Relaxed structures from a DFT study of Cp adsorbed on Rh(111) precovered with 3.0 I per nm²

They can include metastable forms and reference structures, such as a clean host or a free molecule. Learned potentials proposed many of the starting structures, and made any amorphous part.

A slab (C5H5I3Rh64), relaxed in rev-vdW-DF2 with the first 32 atoms held:
77
Lattice="10.7803 0 0 -5.3901 9.336 0 0 0 22.5" pbc="T T F"
Rh 0 1.556 6
Rh 2.695 1.556 6
Rh 5.39 1.556 6
Rh 8.085 1.556 6
Rh -1.347 3.89 6
Rh 1.347 3.89 6
Rh 4.043 3.89 6
Rh 6.738 3.89 6
Rh -2.695 6.224 6
Rh 0 6.224 6
Rh 2.695 6.224 6
Rh 5.39 6.224 6
Rh -4.043 8.558 6
Rh -1.348 8.558 6
Rh 1.348 8.558 6
Rh 4.043 8.558 6
Rh 1.347 0.778 8.2
Rh 4.043 0.778 8.2
Rh 6.738 0.778 8.2
Rh 9.433 0.778 8.2
Rh 0 3.112 8.2
Rh 2.695 3.112 8.2
Rh 5.39 3.112 8.2
Rh 8.085 3.112 8.2
Rh -1.347 5.446 8.2
Rh 1.347 5.446 8.2
Rh 4.043 5.446 8.2
Rh 6.738 5.446 8.2
Rh -2.695 7.78 8.2
Rh 0 7.78 8.2
Rh 2.695 7.78 8.2
Rh 5.39 7.78 8.2
Rh 8.086 -0.001 10.38
Rh 1.338 2.33 10.374
Rh 4.033 2.34 10.363
Rh 6.737 2.343 10.363
Rh 9.427 2.335 10.364
Rh -2.695 4.68 10.369
Rh -0.001 4.669 10.394
Rh 2.694 4.678 10.374
Rh 5.389 4.679 10.388
Rh -1.358 6.996 10.369
Rh 1.344 7.006 10.364
Rh 4.053 6.997 10.387
Rh 6.734 7.004 10.374
Rh -5.38 9.329 10.387
Rh -2.705 9.332 10.387
Rh -0.008 9.332 10.364
Rh 2.698 1.523 12.544
Rh 5.394 1.554 12.518
Rh 1.329 3.9 12.54
Rh 4.072 3.904 12.544
Rh 6.716 3.878 12.5
Rh -1.348 8.582 12.5
Rh 4.031 8.565 12.491
Rh -0.011 1.552 12.566
Rh 8.045 1.554 12.562
Rh -1.36 3.913 12.56
Rh -2.692 6.221 12.569
Rh -0.027 6.223 12.56
Rh 2.693 6.236 12.566
Rh 1.329 8.594 12.562
Rh 5.386 6.224 12.698
Rh -4.043 8.562 12.695
C -3.094 6.446 14.626
I 2.763 3.072 14.727
C 6.327 5.877 14.69
C 5.371 6.949 14.743
C -3.259 7.91 14.686
C -4.661 8.223 14.742
I 9.328 2.364 14.753
I 1.267 7.077 14.753
H 6.129 4.863 15.045
H -2.469 8.577 15.036
H -2.26 5.957 15.14
H 4.37 6.859 15.165
H -5.069 9.141 15.165

A slab (C5H5I3Rh64), relaxed in rev-vdW-DF2 with the first 32 atoms held:
77
Lattice="10.7803 0 0 -5.3901 9.336 0 0 0 22.5" pbc="T T F"
Rh 0 1.556 6
Rh 2.695 1.556 6
Rh 5.39 1.556 6
Rh 8.085 1.556 6
Rh -1.347 3.89 6
Rh 1.347 3.89 6
Rh 4.043 3.89 6
Rh 6.738 3.89 6
Rh -2.695 6.224 6
Rh 0 6.224 6
Rh 2.695 6.224 6
Rh 5.39 6.224 6
Rh -4.043 8.558 6
Rh -1.348 8.558 6
Rh 1.348 8.558 6
Rh 4.043 8.558 6
Rh 1.347 0.778 8.2
Rh 4.043 0.778 8.2
Rh 6.738 0.778 8.2
Rh 9.433 0.778 8.2
Rh 0 3.112 8.2
Rh 2.695 3.112 8.2
Rh 5.39 3.112 8.2
Rh 8.085 3.112 8.2
Rh -1.347 5.446 8.2
Rh 1.347 5.446 8.2
Rh 4.043 5.446 8.2
Rh 6.738 5.446 8.2
Rh -2.695 7.78 8.2
Rh 0 7.78 8.2
Rh 2.695 7.78 8.2
Rh 5.39 7.78 8.2
Rh 5.386 0.006 10.369
Rh 1.341 2.33 10.364
Rh 4.036 2.336 10.363
Rh 6.733 2.333 10.367
Rh 9.431 2.33 10.361
Rh -2.7 4.676 10.362
Rh -0.001 4.672 10.404
Rh 2.695 4.676 10.364
Rh 5.389 4.669 10.389
Rh -1.355 7.009 10.361
Rh 1.348 7.01 10.359
Rh 4.046 7.008 10.373
Rh 6.727 7.011 10.368
Rh -2.71 9.331 10.416
Rh 2.707 9.331 10.417
Rh 5.386 9.33 10.386
Rh 2.692 1.538 12.546
Rh 8.075 1.541 12.549
Rh -0.007 1.57 12.515
Rh 5.382 1.565 12.524
Rh 4.065 3.917 12.542
Rh 6.702 3.918 12.543
Rh -2.692 6.227 12.511
Rh 2.683 6.229 12.51
Rh -1.326 3.912 12.55
Rh 1.315 3.914 12.556
Rh -0.003 6.204 12.553
Rh 5.389 6.229 12.557
Rh -1.378 8.584 12.553
Rh 1.361 8.583 12.55
Rh -4.037 8.56 12.707
Rh 4.024 8.565 12.698
C 5.377 6.707 14.619
I 2.705 3.177 14.735
I 8.051 3.181 14.733
C -4.227 7.594 14.691
C 4.197 7.589 14.683
I -0.012 7.798 14.741
C -4.67 8.96 14.743
C 4.633 8.956 14.741
H 3.224 7.244 15.04
H 5.377 5.74 15.133
H -3.256 7.253 15.056
H 1.303 0.441 15.17
H 9.433 0.433 15.165

A slab (C5H5I3Rh64), relaxed in rev-vdW-DF2 with the first 32 atoms held:
77
Lattice="10.7803 0 0 -5.3901 9.336 0 0 0 22.5" pbc="T T F"
Rh 0 1.556 6
Rh 2.695 1.556 6
Rh 5.39 1.556 6
Rh 8.085 1.556 6
Rh -1.347 3.89 6
Rh 1.347 3.89 6
Rh 4.043 3.89 6
Rh 6.738 3.89 6
Rh -2.695 6.224 6
Rh 0 6.224 6
Rh 2.695 6.224 6
Rh 5.39 6.224 6
Rh -4.043 8.558 6
Rh -1.348 8.558 6
Rh 1.348 8.558 6
Rh 4.043 8.558 6
Rh 1.347 0.778 8.2
Rh 4.043 0.778 8.2
Rh 6.738 0.778 8.2
Rh 9.433 0.778 8.2
Rh 0 3.112 8.2
Rh 2.695 3.112 8.2
Rh 5.39 3.112 8.2
Rh 8.085 3.112 8.2
Rh -1.347 5.446 8.2
Rh 1.347 5.446 8.2
Rh 4.043 5.446 8.2
Rh 6.738 5.446 8.2
Rh -2.695 7.78 8.2
Rh 0 7.78 8.2
Rh 2.695 7.78 8.2
Rh 5.39 7.78 8.2
Rh -0.003 0.003 10.373
Rh 5.384 0.001 10.367
Rh -1.341 2.33 10.388
Rh 1.333 2.328 10.388
Rh 4.036 2.334 10.379
Rh 6.737 2.33 10.363
Rh -2.696 4.672 10.365
Rh 0.001 4.665 10.373
Rh 2.688 4.67 10.366
Rh 5.381 4.676 10.363
Rh -4.044 7.014 10.386
Rh -1.353 7.011 10.374
Rh 1.342 7.003 10.397
Rh 4.036 7.013 10.373
Rh -2.711 9.331 10.386
Rh 2.701 9.331 10.37
Rh 2.691 1.56 12.495
Rh 8.068 1.585 12.498
Rh -1.362 3.862 12.55
Rh 6.719 3.888 12.516
Rh 0.008 6.233 12.547
Rh 5.401 6.209 12.496
Rh 5.393 1.589 12.563
Rh 1.345 3.881 12.559
Rh 4.07 3.887 12.574
Rh -2.735 6.241 12.551
Rh 2.696 6.248 12.563
Rh -1.362 8.571 12.561
Rh 1.361 8.554 12.57
Rh 4.026 8.559 12.566
Rh -0.014 1.562 12.7
Rh -4.051 8.556 12.698
C 4.415 8.806 14.623
C 9.997 0.932 14.69
C 0.623 1.218 14.748
I -1.439 5.41 14.732
C 5.765 8.213 14.684
C -4.042 9.268 14.745
I 5.47 0.076 14.756
I 2.793 4.701 14.755
H 9.219 1.611 15.045
H 5.944 7.195 15.034
H 3.576 8.332 15.142
H 1.048 2.131 15.165
H -3.043 9.158 15.167

A slab (C5H5I3Rh64), relaxed in rev-vdW-DF2 with the first 32 atoms held:
77
Lattice="10.7803 0 0 -5.3901 9.336 0 0 0 22.5" pbc="T T F"
Rh 0 1.556 6
Rh 2.695 1.556 6
Rh 5.39 1.556 6
Rh 8.085 1.556 6
Rh -1.347 3.89 6
Rh 1.347 3.89 6
Rh 4.043 3.89 6
Rh 6.738 3.89 6
Rh -2.695 6.224 6
Rh 0 6.224 6
Rh 2.695 6.224 6
Rh 5.39 6.224 6
Rh -4.043 8.558 6
Rh -1.348 8.558 6
Rh 1.348 8.558 6
Rh 4.043 8.558 6
Rh 1.347 0.778 8.2
Rh 4.043 0.778 8.2
Rh 6.738 0.778 8.2
Rh 9.433 0.778 8.2
Rh 0 3.112 8.2
Rh 2.695 3.112 8.2
Rh 5.39 3.112 8.2
Rh 8.085 3.112 8.2
Rh -1.347 5.446 8.2
Rh 1.347 5.446 8.2
Rh 4.043 5.446 8.2
Rh 6.738 5.446 8.2
Rh -2.695 7.78 8.2
Rh 0 7.78 8.2
Rh 2.695 7.78 8.2
Rh 5.39 7.78 8.2
Rh 2.69 0.002 10.366
Rh 8.08 0 10.373
Rh 1.343 2.335 10.377
Rh 4.037 2.335 10.377
Rh 6.738 2.328 10.37
Rh 9.426 2.33 10.37
Rh -0.004 4.673 10.365
Rh 2.691 4.674 10.379
Rh 5.382 4.673 10.364
Rh 8.08 4.663 10.371
Rh -1.342 7.009 10.374
Rh 1.347 7.018 10.387
Rh 4.037 7.02 10.387
Rh 6.724 7.008 10.374
Rh 0.007 9.332 10.382
Rh 5.377 9.332 10.382
Rh -0.002 1.56 12.491
Rh 5.374 1.562 12.49
Rh -2.7 6.224 12.495
Rh 2.689 6.226 12.495
Rh 2.687 1.575 12.566
Rh 8.075 1.571 12.56
Rh -1.374 3.885 12.556
Rh 1.357 3.883 12.575
Rh 4.017 3.884 12.563
Rh 6.747 3.887 12.565
Rh -0.01 6.241 12.559
Rh 5.388 6.24 12.562
Rh -4.061 8.544 12.559
Rh -1.345 8.545 12.57
Rh 1.335 8.565 12.703
Rh 4.042 8.565 12.697
C 8.052 1.114 14.618
C 6.888 0.209 14.688
C 9.245 0.251 14.679
I -0.02 4.607 14.748
I 5.396 4.611 14.748
C 1.963 8.187 14.748
C 3.44 8.212 14.745
I 2.685 -0.001 14.75
H 5.912 0.537 15.049
H 10.213 0.614 15.03
H 8.036 2.08 15.134
H 1.392 7.359 15.17
H 4.041 7.409 15.173
